Relaxed structures from a DFT study of these cases:
- C on Si's site with added H near the interface of HfO2/SiO2 on Si0.75Ge0.25(001) strained to Si
- C on Si's site near the interface of HfO2/SiO2 on Si0.75Ge0.25(001) strained to Si

They can include metastable forms and reference structures, such as a clean host or a free molecule. Learned potentials proposed many of the starting structures, and made any amorphous part.

A periodic cell (Ge22H5Hf33O130Si100, charge -1), relaxed in r2SCAN:
290
Lattice="10.8885 0 0 0 10.8885 0 1.0626 -0.3853 38.1647" pbc="T T T"
O 2.842 2.767 0.053
O 8.308 8.135 0.102
Si 4.044 3.869 0.231
Si 9.47 9.275 0.208
Si 1.594 1.756 0.335
Si 1.993 7.065 0.3
Si 4.063 9.392 0.28
Si 7.203 6.984 0.407
Si 7.501 1.812 0.491
Si 9.142 3.578 0.487
Ge 2.823 0.06 1.546
Si 0.241 8.144 1.504
Si 8.513 0.064 1.636
Si 5.674 2.777 1.609
Si 3.052 5.507 1.641
Ge 5.584 8.186 1.627
Ge 8.304 5.396 1.736
Ge 0.066 2.761 1.771
Si 4.29 1.382 2.944
Ge 1.54 4.224 3.018
Si 9.819 6.787 2.966
Si 1.513 9.529 2.976
Ge 7.011 9.632 2.958
Si 6.921 4.086 3.135
Si 4.319 6.813 3.1
Si 9.754 1.308 3.185
Ge 8.404 8.174 4.312
Si 5.603 0.043 4.377
Ge 2.926 2.744 4.364
Si 2.909 8.21 4.373
Si 0.25 -0.035 4.473
Si 8.365 2.746 4.456
Si 0.163 5.487 4.471
Si 5.641 5.476 4.485
Si 6.98 1.371 5.74
Si 1.562 6.849 5.744
Si 1.571 1.385 5.811
Si 4.263 4.113 5.786
Si 7.015 6.868 5.753
Si 9.734 9.518 5.773
Si 4.278 9.555 5.785
Si 9.642 4.179 5.878
Ge 8.35 0.006 7.137
Ge 5.609 2.701 7.137
Si 11.068 2.762 7.141
Si 2.952 0.055 7.159
Ge 2.904 5.487 7.163
Ge 11.081 8.15 7.164
Si 5.672 8.181 7.169
Si 8.205 5.675 7.357
H 7.173 6.688 8.274
Si 9.753 1.362 8.518
Si 1.547 4.093 8.542
Si 4.333 6.811 8.542
Ge 1.574 9.569 8.542
Si 4.288 1.365 8.585
Ge 6.981 4.058 8.576
Si 9.774 6.823 8.635
Si 7.015 9.525 8.561
Si 5.696 0.025 9.926
Si 11.038 -0.006 9.914
Si 2.952 2.792 9.902
Si 5.634 5.453 9.945
Ge 2.966 8.163 9.946
Si 8.37 8.184 9.945
Ge 8.37 2.662 9.956
Si 11.123 5.44 9.954
Si 1.555 1.392 11.131
Si 9.703 4.109 11.276
Si 1.571 6.803 11.339
Si 6.988 6.822 11.277
Si 4.374 9.555 11.281
Si 7.002 1.328 11.409
Si 4.306 4.117 11.368
Si 9.688 9.545 11.367
Ge 2.96 0.098 12.508
Ge 11.056 2.657 12.546
Si 2.975 5.526 12.722
Ge 8.333 5.472 12.689
Ge 5.685 8.181 12.745
Si 11.096 8.18 12.685
Si 8.339 -0.026 12.818
Si 5.657 2.725 12.763
Ge 1.556 4.065 13.9
Si 1.648 9.588 13.884
Si 4.29 1.322 14.08
Si 9.771 1.321 14.077
Si 9.744 6.842 14.08
Si 6.986 4.095 14.159
Si 4.242 6.905 14.193
Ge 7.032 9.513 14.356
Si 2.641 2.49 15.234
Si 10.912 5.207 15.243
Si 0.548 0.171 15.306
Si 8.712 2.971 15.327
Si 5.846 5.75 15.448
Si 3.261 8.761 15.361
Si 5.053 10.409 15.41
Si 8.25 7.822 15.627
O 1.575 1.364 15.769
O 9.809 4.104 15.835
O 7.069 6.733 15.918
H 0.79 5.819 16.352
O 3.076 3.287 16.589
O 8.168 2.196 16.67
O 11.186 10.239 16.72
H 5.286 -0.047 16.821
O 2.475 8.638 16.841
O 5.12 5.389 16.873
O 8.899 8.066 17.132
Si 1.273 9.352 17.682
Si 2.598 3.369 18.125
O 6.473 3.539 18.093
Si 7.86 2.708 18.167
O 1.071 3.959 18.246
O 10.031 5.899 18.184
Si 5.31 4.646 18.279
Si 9.786 7.491 18.363
O 11.218 8.242 18.398
O 9.227 3.452 18.678
O 2.689 1.895 18.764
O 3.824 4.214 18.806
Si 10.505 4.474 18.811
O 1.955 10.252 18.851
O 7.462 1.482 19.125
O 5.937 5.58 19.456
Si 2.062 0.745 19.686
O 9.002 7.731 19.801
O 0.56 1.269 20.055
O 6.665 10.061 20.149
Si 7.531 0.537 20.415
O 10.733 4.717 20.389
O 9.123 0.241 20.621
O 2.918 0.558 21.043
Si 6.38 5.18 20.961
Si 10.389 1.022 21.221
O 7.825 4.527 21.244
Si 9.193 7.98 21.391
Hf 5.996 8.786 21.469
O 5.279 4.146 21.597
O 6.375 6.649 21.677
O 7.066 1.206 21.805
O 3.245 5.747 21.826
O 10.357 8.946 21.765
Hf 9.714 4.453 21.984
O 10.026 2.405 22.07
O 4.143 8.22 22.05
O 9.321 6.57 22.248
O 7.849 8.557 22.221
O 2.844 3.131 22.329
O 1.544 7.686 22.316
Si 3.883 4.353 22.35
O 11.049 0.272 22.502
Si 3.007 7.174 22.533
O 5.392 10.262 22.736
Hf 3.139 1.021 22.947
O 11.286 4.802 23.309
Hf 0.689 9.225 23.292
Hf 7.577 6.621 23.493
O 2.582 9.942 23.456
Hf 6.573 0.838 23.691
O 4.896 1.945 23.741
O 1.586 1.803 23.9
O 3.835 4.588 24.009
O 6.463 4.993 23.979
Hf 10.43 1.529 24.12
O 8.853 4.852 24.116
O 8.403 1.968 24.168
O 3.34 7.194 24.209
O 5.875 7.601 24.205
Hf 1.84 3.817 24.334
Hf 4.436 9.18 24.285
O 11.456 7.817 24.825
Hf 10.423 6.021 24.893
O 8.723 7.441 24.948
O 10.628 10.589 24.895
Hf 5.034 5.909 25.144
O 6.216 10.135 25.051
O 3.712 0.325 25.219
Hf 7.497 3.594 25.171
O 10.994 3.061 25.42
O 1.374 5.469 25.627
O 6.574 1.658 25.704
Hf 4.536 2.184 25.879
O 2.713 2.999 26.06
O 5.582 3.998 26.09
Hf 2.152 7.304 26.17
O 3.711 8.76 26.19
O 6.694 6.258 26.482
O 3.754 6.01 26.666
O 8.596 9.757 26.682
O 9.785 5.984 26.768
Hf 6.811 -0.256 26.915
Hf 8.292 7.574 26.943
O 1.45 0.761 27.004
O 1.276 9.107 27.028
Hf 10.515 10.405 26.951
O 7.991 3.745 27.062
Hf 3.014 10.46 27.064
O 9.918 1.438 27.191
Hf 0.935 2.701 27.318
O 4.687 0.876 27.51
O 6.484 8.805 27.713
Hf 6.505 4.902 28.05
O 1.944 6.894 28.23
O 9.968 7.935 28.177
O 7.261 1.122 28.348
O 10.385 3.901 28.356
Hf 8.872 2.483 28.536
O 2.235 3.779 28.475
O 4.9 3.657 28.611
Hf 3.375 5.458 28.653
O 8.017 6.161 28.704
Hf 9.95 5.841 28.911
O 5.22 6.376 29.004
O 2.765 9.712 29.027
O 10.614 10.322 29.032
Hf 0.828 8.498 29.138
Hf 5.593 1.869 29.364
O 0.919 1.854 29.498
Hf 5.756 8.317 29.546
O 7.295 3.458 29.558
O 5.407 10.477 29.819
O 3.721 1.497 30.046
O 11.065 6.921 30.266
O 9.276 1.871 30.427
Hf 2.349 2.958 30.358
O 2.9 5.098 30.535
O 7.373 8.191 30.518
Hf 10.894 0.477 30.744
Hf 3.604 10.354 30.68
O 9.531 4.659 30.883
O 4.393 8.459 31.039
O 0.907 9.348 31.044
O 5.84 2.499 31.39
Hf 7.922 3.234 31.554
O 1.939 0.844 31.752
O 1.042 3.675 31.802
Si 10.565 4.492 32.106
Si 7.702 8.388 32.089
O 3.489 3.365 32.224
O 7.061 4.92 32.217
O 9.162 7.824 32.347
Hf 11.156 7.858 32.308
O 9.87 0.082 32.428
O 2.383 7.199 32.41
O 7.455 9.936 32.457
Hf 2.503 5.17 32.62
Si 4.823 2.589 32.67
O 7.791 1.687 32.767
O 11.224 5.8 32.774
O 3.199 9.824 32.849
O 6.488 7.577 32.902
O 4.254 1.098 33.02
Si 8.396 0.231 33.075
Si 2.738 0.463 33.145
O 4.712 5.93 33.087
Hf 4.042 7.937 33.12
O 9.735 3.574 33.196
Si 6.362 5.924 33.24
O 5.432 3.308 33.998
O 11.178 8.719 34.084
O 1.912 0.768 34.458
O 2.431 5.18 34.573
O 7.173 5.825 34.648
O 8.246 0.051 34.693
Si 9.962 3.421 34.868
O 3.4 7.591 34.964
O 11.493 2.872 35.185
O 8.765 2.493 35.386
O 9.624 4.904 35.394
O 9.242 7.459 35.376
O 3.473 2.533 35.455
Si 5.1 2.788 35.533
Si 10.739 8.131 35.522
O 6.176 1.549 35.648
Si 1.942 1.952 35.584
Si 8.476 6.049 35.614
Si 2.422 6.43 35.602
Si 7.788 1.225 35.711
O 11.8 6.957 35.85
O 5.437 3.784 36.774
O 10.809 9.2 36.764
O 1.848 1.267 37.041
O 2.827 5.861 37.064
O 7.865 5.971 37.108
O 8.121 0.766 37.206
H 5.771 9.583 37.233
H 10.695 3.617 37.324
O 4.015 7.906 37.953

A periodic cell (Ge22H5Hf33O130Si100, charge -1), relaxed in r2SCAN:
290
Lattice="10.8885 0 0 0 10.8885 0 1.0626 -0.3853 38.1647" pbc="T T T"
O 2.837 2.765 0.053
O 8.302 8.127 0.101
Si 4.041 3.864 0.226
Si 9.463 9.267 0.207
Si 1.591 1.749 0.33
Si 1.987 7.059 0.305
Si 4.057 9.386 0.284
Si 7.194 6.977 0.404
Si 7.492 1.799 0.498
Si 9.133 3.566 0.49
Ge 2.818 0.056 1.545
Si 0.23 8.138 1.506
Si 8.502 0.044 1.641
Si 5.667 2.777 1.61
Si 3.062 5.505 1.642
Ge 5.577 8.175 1.629
Ge 8.292 5.388 1.733
Ge 0.062 2.752 1.766
Si 4.285 1.381 2.938
Ge 1.553 4.209 3.001
Si 9.793 6.788 2.966
Si 1.508 9.522 2.975
Ge 7.009 9.603 2.973
Si 6.908 4.09 3.14
Si 4.325 6.805 3.117
Si 9.758 1.29 3.176
Si 5.601 0.04 4.361
Ge 2.925 2.735 4.367
Si 8.344 2.713 4.432
Si 0.19 5.503 4.428
Ge 8.382 8.146 4.36
Si 2.904 8.206 4.374
Si 5.644 5.474 4.519
Si 0.245 10.84 4.478
Si 6.969 1.354 5.741
Si 1.546 6.855 5.746
Si 1.576 1.366 5.812
Si 4.251 4.106 5.794
Si 9.729 4.104 5.785
Si 7.024 6.823 5.849
Si 9.725 9.512 5.782
Si 4.283 9.56 5.767
Ge 8.339 -0.003 7.147
Ge 5.599 2.685 7.134
Si 2.955 0.042 7.169
Si 0.2 2.733 7.163
Ge 2.87 5.48 7.155
Si 8.392 5.463 7.189
Ge 11.055 8.139 7.18
Si 5.639 8.195 7.177
Si 9.737 1.358 8.531
Ge 7.022 4.038 8.519
Si 4.245 6.856 8.516
Ge 1.55 9.575 8.547
Si 4.274 1.372 8.597
Si 1.54 4.094 8.561
Si 9.706 6.794 8.613
Si 6.996 9.527 8.577
H 6.781 6.628 8.701
Si 5.841 5.682 9.729
Si 5.684 0.031 9.938
Si 11.048 0.021 9.921
Si 2.99 2.84 9.925
Ge 8.357 2.66 9.965
Si 11.092 5.448 9.952
Ge 2.923 8.178 9.964
Si 8.367 8.197 9.964
Si 1.577 1.426 11.123
Si 9.69 4.112 11.284
Si 4.43 4.217 11.274
Si 1.554 6.797 11.348
Si 7.014 6.871 11.348
Si 4.363 9.557 11.288
Si 6.988 1.335 11.421
Si 9.704 9.557 11.36
Ge 2.958 0.115 12.509
Ge 11.062 2.668 12.543
Si 5.64 2.759 12.741
Si 3.01 5.514 12.675
Ge 8.336 5.472 12.72
Si 11.094 8.184 12.694
Si 8.336 -0.024 12.814
Ge 5.673 8.204 12.779
Ge 1.574 4.083 13.879
Si 1.65 9.598 13.883
Si 4.296 1.339 14.072
Si 9.773 1.327 14.067
Si 9.749 6.85 14.098
Si 6.98 4.089 14.168
Si 4.224 6.902 14.19
Ge 7.029 9.537 14.375
Si 2.641 2.502 15.223
Si 10.929 5.209 15.242
Si 0.548 0.182 15.301
Si 8.717 2.974 15.325
Si 5.839 5.754 15.444
Si 3.259 8.766 15.361
Si 5.044 10.428 15.418
Si 8.242 7.832 15.632
O 1.571 1.379 15.76
O 9.824 4.102 15.826
O 7.057 6.745 15.91
H 0.805 5.805 16.36
O 3.07 3.299 16.582
O 8.184 2.197 16.672
O 11.183 10.254 16.719
H 5.264 -0.024 16.83
O 2.467 8.644 16.839
O 5.119 5.395 16.874
O 8.885 8.071 17.141
Si 1.267 9.36 17.679
Si 2.598 3.372 18.119
O 6.477 3.541 18.085
Si 7.865 2.711 18.164
O 10.032 5.905 18.184
O 1.072 3.963 18.252
Si 5.312 4.646 18.275
Si 9.781 7.496 18.364
O 11.209 8.253 18.396
O 9.228 3.459 18.682
O 2.689 1.897 18.755
O 3.828 4.211 18.804
Si 10.506 4.481 18.811
O 1.95 10.255 18.852
O 7.466 1.488 19.126
O 5.939 5.577 19.456
Si 2.062 0.75 19.68
O 9.001 7.731 19.807
O 0.562 1.278 20.055
O 6.668 10.064 20.149
Si 7.534 0.541 20.413
O 10.732 4.725 20.39
O 9.126 0.243 20.622
O 2.919 0.564 21.039
Si 6.378 5.18 20.962
Si 10.391 1.026 21.22
O 7.823 4.528 21.249
Si 9.191 7.98 21.395
Hf 5.996 8.786 21.465
O 5.278 4.146 21.599
O 6.372 6.649 21.678
O 7.068 1.208 21.805
O 3.244 5.748 21.828
O 10.352 8.948 21.772
Hf 9.714 4.455 21.983
O 10.027 2.406 22.071
O 4.144 8.221 22.056
O 7.846 8.556 22.223
O 2.841 3.133 22.329
O 9.321 6.57 22.253
O 1.543 7.689 22.316
Si 3.881 4.354 22.351
O 11.054 0.275 22.5
Si 3.006 7.174 22.535
O 5.394 10.261 22.735
Hf 3.137 1.023 22.942
O 11.284 4.803 23.311
Hf 0.689 9.227 23.292
Hf 7.573 6.619 23.493
O 2.583 9.945 23.455
Hf 6.572 0.838 23.689
O 4.894 1.943 23.74
O 1.586 1.804 23.902
O 3.833 4.587 24.011
O 6.461 4.991 23.983
Hf 10.43 1.53 24.118
O 8.851 4.852 24.119
O 8.402 1.967 24.169
O 3.337 7.193 24.211
O 5.873 7.598 24.21
Hf 1.839 3.818 24.335
Hf 4.436 9.179 24.284
O 11.455 7.818 24.825
Hf 10.421 6.022 24.892
O 8.72 7.44 24.95
O 10.627 10.59 24.895
O 6.216 10.134 25.05
Hf 5.032 5.908 25.146
O 3.712 0.323 25.223
Hf 7.497 3.593 25.173
O 10.992 3.061 25.421
O 1.371 5.469 25.629
O 6.572 1.657 25.704
Hf 4.534 2.183 25.877
O 2.711 2.999 26.061
O 5.58 3.996 26.094
Hf 2.15 7.304 26.171
O 3.709 8.759 26.19
O 6.692 6.257 26.486
O 3.751 6.009 26.669
O 8.595 9.756 26.683
O 9.782 5.983 26.769
Hf 6.811 -0.256 26.914
Hf 8.29 7.572 26.943
Hf 10.515 10.405 26.95
O 1.449 0.761 27.006
O 1.274 9.106 27.03
O 7.989 3.743 27.065
Hf 3.014 10.46 27.065
O 9.917 1.438 27.192
Hf 0.933 2.7 27.318
O 4.685 0.878 27.512
O 6.483 8.805 27.714
Hf 6.503 4.9 28.052
O 1.941 6.892 28.232
O 9.965 7.933 28.179
O 7.259 1.12 28.349
O 10.383 3.9 28.358
Hf 8.87 2.481 28.537
O 2.233 3.778 28.477
O 4.896 3.658 28.617
Hf 3.373 5.457 28.655
O 8.015 6.159 28.708
Hf 9.948 5.84 28.911
O 5.217 6.376 29.006
O 2.763 9.71 29.028
O 10.612 10.321 29.032
Hf 0.825 8.497 29.139
Hf 5.59 1.867 29.363
O 0.915 1.853 29.501
Hf 5.754 8.316 29.546
O 7.292 3.455 29.56
O 5.404 10.475 29.82
O 3.719 1.495 30.048
O 11.062 6.92 30.269
O 9.272 1.867 30.429
Hf 2.347 2.955 30.358
O 2.895 5.097 30.538
O 7.371 8.191 30.52
Hf 10.891 0.475 30.744
Hf 3.601 10.352 30.681
O 9.528 4.654 30.886
O 4.392 8.457 31.042
O 0.903 9.345 31.046
O 5.838 2.494 31.391
Hf 7.919 3.23 31.554
O 1.936 0.841 31.753
O 1.041 3.671 31.806
Si 10.562 4.488 32.109
Si 7.699 8.386 32.091
O 3.488 3.363 32.225
O 7.057 4.917 32.215
O 9.159 7.821 32.35
Hf 11.152 7.854 32.306
O 9.868 0.079 32.43
O 2.379 7.196 32.413
O 7.452 9.934 32.462
Hf 2.5 5.167 32.621
Si 4.82 2.585 32.669
O 7.789 1.685 32.773
O 11.221 5.796 32.776
O 6.485 7.574 32.903
O 3.196 9.821 32.852
O 4.251 1.096 33.023
Si 8.394 0.229 33.078
Si 2.735 0.46 33.145
O 4.709 5.927 33.087
Hf 4.038 7.934 33.121
O 9.733 3.571 33.2
Si 6.359 5.92 33.238
O 5.43 3.305 33.998
O 11.175 8.714 34.086
O 1.908 0.766 34.457
O 2.428 5.176 34.576
O 7.17 5.82 34.646
O 8.244 0.048 34.697
Si 9.959 3.418 34.87
O 3.399 7.586 34.968
O 11.49 2.87 35.188
O 8.764 2.489 35.394
O 9.621 4.9 35.398
O 9.239 7.454 35.377
O 3.47 2.53 35.456
Si 5.098 2.785 35.531
Si 10.736 8.126 35.521
Si 1.939 1.95 35.582
Si 8.471 6.045 35.611
Si 2.421 6.426 35.605
Si 7.785 1.222 35.714
O 6.173 1.546 35.651
O 11.798 6.955 35.856
O 5.433 3.782 36.773
O 10.802 9.196 36.765
O 1.845 1.262 37.038
O 2.823 5.855 37.069
O 7.856 5.966 37.105
O 8.113 0.761 37.211
H 5.768 9.571 37.237
H 10.68 3.603 37.325
O 4.004 7.904 37.961

A periodic cell (Ge22H5Hf33O130Si100, charge -1), relaxed in r2SCAN:
290
Lattice="10.8885 0 0 0 10.8885 0 1.0626 -0.3853 38.1647" pbc="T T T"
O 2.854 2.788 0.04
O 8.327 8.153 0.093
Si 4.057 3.89 0.209
Si 9.49 9.291 0.192
Si 1.61 1.771 0.322
Si 2.022 7.082 0.287
Si 4.091 9.408 0.267
Si 7.221 7.002 0.397
Si 7.516 1.824 0.481
Si 9.161 3.589 0.475
Ge 2.843 0.076 1.524
Si 0.268 8.161 1.478
Si 8.533 0.075 1.624
Si 5.691 2.812 1.583
Si 3.083 5.527 1.632
Ge 5.607 8.205 1.624
Ge 8.326 5.41 1.719
Ge 0.087 2.78 1.761
Si 4.307 1.417 2.907
Si 9.845 6.804 2.938
Ge 1.577 4.234 3.001
Si 1.534 9.543 2.956
Ge 7.044 9.639 2.959
Si 6.932 4.115 3.119
Si 4.352 6.826 3.101
Si 9.783 1.314 3.169
Si 5.637 0.102 4.331
Ge 8.454 8.185 4.312
Si 8.359 2.738 4.42
Ge 2.952 2.757 4.358
Si 0.222 5.531 4.437
Si 2.929 8.225 4.356
Si 0.277 -0.026 4.462
Si 5.672 5.496 4.503
Si 4.305 9.623 5.699
Si 1.592 1.387 5.801
Si 6.991 1.394 5.754
Si 4.286 4.128 5.78
Si 9.747 4.109 5.777
Si 1.588 6.884 5.754
Si 7.1 6.858 5.766
Si 9.762 9.538 5.774
Si 5.745 8.305 7.016
Ge 8.356 0.006 7.139
Si 2.985 0.063 7.146
Ge 2.875 5.451 7.128
Ge 5.621 2.732 7.155
Si 11.076 2.717 7.164
Si 8.423 5.498 7.156
Ge 11.079 8.161 7.179
H 4.822 7.379 7.742
Si 9.728 1.356 8.533
Si 1.532 4.093 8.544
Ge 7.022 4.142 8.535
Ge 1.587 9.594 8.532
Si 4.293 1.376 8.594
Si 9.727 6.803 8.608
Si 7.009 9.544 8.566
Si 3.629 6.131 9.259
Si 5.688 0.031 9.937
Si 11.041 0.001 9.918
Si 2.954 2.806 9.902
Si 8.354 8.184 9.944
Ge 8.358 2.701 9.952
Si 5.672 5.408 10.009
Si 11.11 5.459 9.951
Ge 2.915 8.226 10.014
Si 1.566 1.396 11.138
Si 9.701 4.127 11.281
Si 6.986 6.829 11.304
Si 4.374 9.574 11.309
Si 6.99 1.346 11.413
Si 4.326 4.076 11.389
Si 1.527 6.832 11.358
Si 9.686 9.539 11.367
Ge 2.956 0.108 12.54
Ge 11.056 2.663 12.544
Si 2.969 5.527 12.673
Ge 8.332 5.474 12.712
Si 11.043 8.174 12.735
Si 8.325 -0.024 12.8
Si 5.65 2.685 12.822
Ge 5.664 8.175 12.764
Ge 1.57 4.072 13.887
Si 1.632 9.587 13.893
Si 4.288 1.298 14.136
Si 9.765 1.314 14.064
Si 9.718 6.836 14.132
Si 6.988 4.09 14.178
Si 4.208 6.876 14.192
Ge 7.023 9.513 14.356
Si 2.629 2.494 15.242
Si 10.924 5.197 15.25
Si 0.542 0.176 15.309
Si 8.718 2.966 15.328
Si 3.238 8.735 15.361
Si 5.035 10.371 15.435
Si 5.824 5.742 15.453
Si 8.217 7.818 15.647
O 1.539 1.391 15.78
O 9.838 4.075 15.84
O 7.008 6.763 15.943
H 0.806 5.795 16.363
O 3.053 3.305 16.593
O 8.168 2.193 16.67
O 11.175 10.242 16.723
O 2.448 8.613 16.841
H 5.277 -0.11 16.852
O 5.098 5.367 16.875
O 8.863 8.072 17.153
Si 1.256 9.344 17.68
Si 2.584 3.368 18.13
O 6.462 3.526 18.101
Si 7.854 2.702 18.165
O 10.014 5.899 18.179
O 1.059 3.959 18.262
Si 5.298 4.633 18.282
Si 9.765 7.49 18.368
O 11.194 8.245 18.403
O 9.215 3.453 18.684
O 2.677 1.887 18.755
O 3.815 4.202 18.821
Si 10.491 4.478 18.811
O 1.949 10.24 18.848
O 7.464 1.47 19.119
O 5.929 5.573 19.454
Si 2.053 0.736 19.676
O 8.987 7.721 19.812
O 11.44 1.26 20.048
O 6.661 10.055 20.147
Si 7.526 0.531 20.411
O 10.717 4.729 20.389
O 9.117 0.232 20.628
O 2.91 0.555 21.036
Si 6.372 5.175 20.959
Si 10.384 1.017 21.217
O 7.816 4.524 21.247
Si 9.184 7.975 21.398
Hf 5.99 8.779 21.463
O 5.272 4.141 21.596
O 6.367 6.644 21.676
O 7.057 1.205 21.798
O 3.238 5.744 21.824
O 10.346 8.943 21.771
Hf 9.705 4.449 21.982
O 10.023 2.4 22.065
O 4.138 8.216 22.053
O 7.839 8.551 22.226
O 2.835 3.128 22.324
Si 3.875 4.349 22.346
O 9.316 6.566 22.257
O 1.537 7.684 22.313
O 11.051 0.27 22.498
Si 3 7.17 22.531
O 5.388 10.257 22.731
Hf 3.131 1.018 22.937
O 11.278 4.799 23.307
Hf 0.684 9.223 23.29
Hf 7.567 6.615 23.492
O 2.578 9.94 23.452
Hf 6.567 0.835 23.683
O 4.889 1.939 23.734
O 1.582 1.8 23.899
O 3.828 4.582 24.006
O 6.455 4.986 23.979
Hf 10.426 1.527 24.115
O 8.846 4.848 24.119
O 8.398 1.964 24.163
O 3.332 7.188 24.207
O 5.867 7.595 24.207
Hf 1.834 3.814 24.33
Hf 4.431 9.176 24.28
O 11.45 7.816 24.823
Hf 10.417 6.02 24.887
O 8.716 7.439 24.946
O 10.623 10.587 24.892
O 6.211 10.132 25.045
Hf 5.026 5.904 25.142
O 3.708 0.321 25.218
Hf 7.492 3.589 25.168
O 10.988 3.057 25.417
O 1.367 5.466 25.624
O 6.568 1.655 25.698
Hf 4.529 2.182 25.87
O 2.707 2.997 26.058
O 5.576 3.994 26.092
Hf 2.145 7.302 26.167
O 3.705 8.757 26.186
O 6.689 6.256 26.48
O 3.747 6.006 26.665
O 8.591 9.757 26.678
O 9.78 5.983 26.764
Hf 6.807 -0.256 26.908
Hf 8.287 7.572 26.938
Hf 10.511 10.404 26.947
O 1.445 0.76 27.003
O 1.272 9.106 27.025
O 7.987 3.743 27.06
Hf 3.011 10.459 27.058
O 9.914 1.437 27.188
Hf 0.931 2.7 27.313
O 4.682 0.878 27.507
O 6.48 8.805 27.708
Hf 6.501 4.902 28.048
O 1.937 6.892 28.227
O 9.964 7.936 28.172
O 7.257 1.122 28.342
O 10.381 3.901 28.352
Hf 8.869 2.482 28.531
O 2.231 3.78 28.473
O 4.895 3.661 28.616
Hf 3.372 5.458 28.651
O 8.014 6.161 28.702
Hf 9.947 5.842 28.904
O 5.217 6.378 29.002
O 2.762 9.709 29.022
O 10.61 10.322 29.029
Hf 0.825 8.499 29.133
Hf 5.589 1.868 29.357
O 0.916 1.855 29.497
Hf 5.756 8.318 29.541
O 7.293 3.458 29.554
O 5.404 10.477 29.814
O 3.719 1.496 30.044
O 11.061 6.924 30.263
O 9.272 1.871 30.424
Hf 2.348 2.958 30.354
O 2.895 5.1 30.534
O 7.375 8.196 30.514
Hf 10.892 0.478 30.739
Hf 3.599 10.353 30.674
O 9.531 4.658 30.879
O 4.392 8.459 31.035
O 0.909 9.349 31.039
O 5.84 2.497 31.384
Hf 7.92 3.235 31.548
O 1.938 0.845 31.75
O 1.042 3.674 31.801
Si 10.565 4.493 32.102
Si 7.703 8.393 32.085
O 3.49 3.367 32.22
O 7.063 4.923 32.212
O 9.164 7.83 32.345
Hf 11.157 7.857 32.298
O 9.87 0.085 32.427
O 2.384 7.199 32.406
O 7.455 9.94 32.457
Hf 2.502 5.171 32.615
Si 4.823 2.59 32.663
O 7.791 1.692 32.768
O 11.225 5.8 32.769
O 3.201 9.826 32.845
O 6.489 7.581 32.897
O 4.255 1.101 33.02
Si 8.396 0.236 33.072
Si 2.74 0.465 33.14
O 4.715 5.932 33.085
Hf 4.044 7.939 33.112
O 9.735 3.579 33.194
Si 6.365 5.927 33.235
O 5.438 3.311 33.987
O 11.189 8.72 34.075
O 1.917 0.772 34.455
O 2.432 5.186 34.571
O 7.18 5.831 34.642
O 8.245 0.056 34.692
Si 9.966 3.428 34.863
O 3.404 7.598 34.959
O 11.497 2.878 35.178
O 3.477 2.543 35.447
O 8.771 2.5 35.388
O 9.63 4.91 35.394
O 9.252 7.466 35.369
Si 5.105 2.799 35.522
Si 10.749 8.137 35.512
Si 1.947 1.961 35.574
Si 8.483 6.058 35.606
Si 2.429 6.437 35.597
Si 7.792 1.233 35.708
O 6.18 1.561 35.652
O 11.808 6.965 35.856
O 10.819 9.216 36.748
O 5.442 3.807 36.754
O 1.856 1.281 37.035
O 2.845 5.87 37.059
O 7.873 5.989 37.103
O 8.127 0.773 37.203
H 5.807 9.596 37.224
H 10.715 3.63 37.313
O 4.052 7.915 37.936
